Relaxed structures from a DFT study of the gas-phase ligand exchange BCl3 + AlI3 → BCl2I + AlClI2

They can include metastable forms and fragments. Learned potentials proposed many of the starting structures.

A free molecule (1 B, 2 Cl and 1 I atoms, singlet), relaxed in ωB97X-D3(BJ):
4
pbc="F F F"
Cl 1.43 1.062 0.09
B 0.056 0.003 0.075
Cl -0.278 -1.006 1.446
I -1.208 -0.059 -1.611

The products' complex (1 Al, 1 B, 3 Cl and 3 I atoms, singlet), relaxed in ωB97X-D3(BJ):
8
pbc="F F F"
Cl 2.008 1.191 0.471
B 0.499 1.79 1.015
Cl 0.325 3.269 1.884
Cl 0.962 -2.35 0.567
Al -0.398 -1.521 -0.795
I -1.288 0.674 0.622
I 0.512 -0.495 -2.827
I -2.621 -2.559 -0.937

An intermediate (1 Al, 1 B, 3 Cl and 3 I atoms, singlet), relaxed in ωB97X-D3(BJ):
8
pbc="F F F"
Cl -2.87 0.512 0.999
B -1.495 -0.332 0.275
Cl -1.755 -1.932 -0.433
Cl -0.638 0.842 -1.047
Al 1.444 0.376 -0.25
I 2.648 2.459 0.127
I 2.427 -1.445 -1.53
I 0.24 -0.48 1.859
